Relaxed surfaces of Ag2GeTe2Se (Cmc21)

Miller indices refer to the conventional cell with roughly a = 13.3 Å, b = 7.6 Å, c = 7.2 Å. A slab's termination, or an adsorbate's site, needn't be the most stable one. Unless it was free, the lattice is the bulk crystal's, which may come from another functional.

A (100) slab (12 Ag, 6 Ge, 6 Se and 12 Te atoms), relaxed in r2SCAN+rVV10 with the first 12 atoms held:
36
Lattice="7.0229 0 0 0 7.4781 0 0 0 31.818" pbc="T T F"
Te 4.287 2.33 13.782
Te 0.776 5.148 13.782
Ag 0.001 2.505 13.918
Ag 3.512 4.973 13.918
Se 1.048 1.119 15.909
Ge 3.581 1.12 15.909
Ge 0.07 6.358 15.909
Se 4.559 6.359 15.909
Ag 0.001 2.505 17.9
Ag 3.512 4.973 17.9
Te 4.287 2.33 18.036
Te 0.776 5.148 18.036
Te 0.762 1.534 7.16
Te 4.273 5.944 7.16
Ag 3.185 0.767 8.131
Ag 6.697 6.711 8.131
Ge 0.129 2.617 9.355
Se 4.625 2.637 9.354
Se 1.113 4.841 9.354
Ge 3.641 4.862 9.355
Ag 3.544 1.24 11.295
Ag 0.032 6.238 11.295
Te 0.816 1.392 11.488
Te 4.328 6.086 11.488
Te 0.816 1.392 20.33
Te 4.328 6.086 20.33
Ag 3.544 1.24 20.523
Ag 0.032 6.238 20.523
Ge 0.129 2.617 22.463
Se 4.625 2.637 22.464
Se 1.113 4.841 22.464
Ge 3.641 4.862 22.463
Ag 3.185 0.767 23.687
Ag 6.697 6.711 23.687
Te 0.762 1.534 24.658
Te 4.273 5.944 24.658

A (100) slab with H added as an adsorbate (8 Ag, 4 Ge, 1 H, 4 Se and 8 Te atoms), relaxed in RPBE with the first 16 atoms held:
25
Lattice="7.2529 0 0 0 7.7323 0 0 0 25.5262" pbc="T T F"
Te 0.799 1.56 5.887
Te 4.426 6.172 5.887
Ag 3.376 0.896 6.66
Ag 7.003 6.836 6.66
Ge 0.144 2.7 8.122
Ge 3.77 5.032 8.122
Se 4.773 2.741 8.151
Se 1.146 4.992 8.151
Ag 3.673 1.3 10.225
Ag 0.047 6.433 10.225
Te 0.857 1.421 10.298
Te 4.483 6.311 10.298
Te 4.483 2.445 12.729
Te 0.857 5.287 12.729
Ag 0.047 2.566 12.801
Ag 3.673 5.166 12.801
Ge 0.009 6.62 14.833
Se 4.687 6.724 14.793
Ge 3.577 1.266 14.94
Se 0.952 1.183 14.965
Ag 4.186 4.663 16.215
Ag 6.846 2.916 16.517
H 2.249 5.159 16.782
Te 0.607 5.425 17.246
Te 4.267 2.23 17.33

A (100) slab with H added as an adsorbate (8 Ag, 4 Ge, 1 H, 4 Se and 8 Te atoms, net moment 0.7 μB), relaxed in RPBE with the first 16 atoms held:
25
Lattice="7.2529 0 0 0 7.7323 0 0 0 25.5262" pbc="T T F"
Te 0.799 1.56 5.887
Te 4.426 6.172 5.887
Ag 3.376 0.896 6.66
Ag 7.003 6.836 6.66
Ge 0.144 2.7 8.122
Ge 3.77 5.032 8.122
Se 4.773 2.741 8.151
Se 1.146 4.992 8.151
Ag 3.673 1.3 10.225
Ag 0.047 6.433 10.225
Te 0.857 1.421 10.298
Te 4.483 6.311 10.298
Te 4.483 2.445 12.729
Te 0.857 5.287 12.729
Ag 0.047 2.566 12.801
Ag 3.673 5.166 12.801
Se 0.976 0.927 14.712
Ge 3.857 1.13 14.977
Ge 7.237 6.331 14.957
Se 4.739 6.445 14.987
H 0.497 1.489 16.008
Ag 3.434 4.595 16.593
Ag 6.333 3.736 17.276
Te 0.942 5.652 17.294
Te 4.257 2.081 17.461

A (100) slab with H added as an adsorbate (8 Ag, 4 Ge, 1 H, 4 Se and 8 Te atoms), relaxed in RPBE with the first 16 atoms held:
25
Lattice="7.2529 0 0 0 7.7323 0 0 0 25.5262" pbc="T T F"
Te 0.799 1.56 5.887
Te 4.426 6.172 5.887
Ag 3.376 0.896 6.66
Ag 7.003 6.836 6.66
Ge 0.144 2.7 8.122
Ge 3.77 5.032 8.122
Se 4.773 2.741 8.151
Se 1.146 4.992 8.151
Ag 3.673 1.3 10.225
Ag 0.047 6.433 10.225
Te 0.857 1.421 10.298
Te 4.483 6.311 10.298
Te 4.483 2.445 12.729
Te 0.857 5.287 12.729
Ag 0.047 2.566 12.801
Ag 3.673 5.166 12.801
Se 4.736 6.776 14.723
Se 1.112 1.237 14.947
Ge 3.625 1.277 14.922
Ge 0.16 6.57 14.958
Ag 4.218 4.773 16.205
Ag 6.942 2.912 16.631
Te 4.318 2.302 17.252
Te 1.127 5.197 17.303
H 7.18 6.06 18.122

A (100) slab with H added as an adsorbate (8 Ag, 4 Ge, 1 H, 4 Se and 8 Te atoms), relaxed in RPBE with the first 16 atoms held:
25
Lattice="7.2529 0 0 0 7.7323 0 0 0 25.5262" pbc="T T F"
Te 0.799 1.56 5.887
Te 4.426 6.172 5.887
Ag 3.376 0.896 6.66
Ag 7.003 6.836 6.66
Ge 0.144 2.7 8.122
Ge 3.77 5.032 8.122
Se 4.773 2.741 8.151
Se 1.146 4.992 8.151
Ag 3.673 1.3 10.225
Ag 0.047 6.433 10.225
Te 0.857 1.421 10.298
Te 4.483 6.311 10.298
Te 4.483 2.445 12.729
Te 0.857 5.287 12.729
Ag 0.047 2.566 12.801
Ag 3.673 5.166 12.801
Se 4.607 6.562 14.923
Ge 3.84 1.301 15.022
Se 1.284 1.625 15.039
Ge 6.818 5.432 15.024
H 0.932 0.23 15.441
Ag 3.358 4.795 16.581
Ag 7.015 3.18 16.741
Te 4.479 2.365 17.341
Te 0.843 5.729 17.296
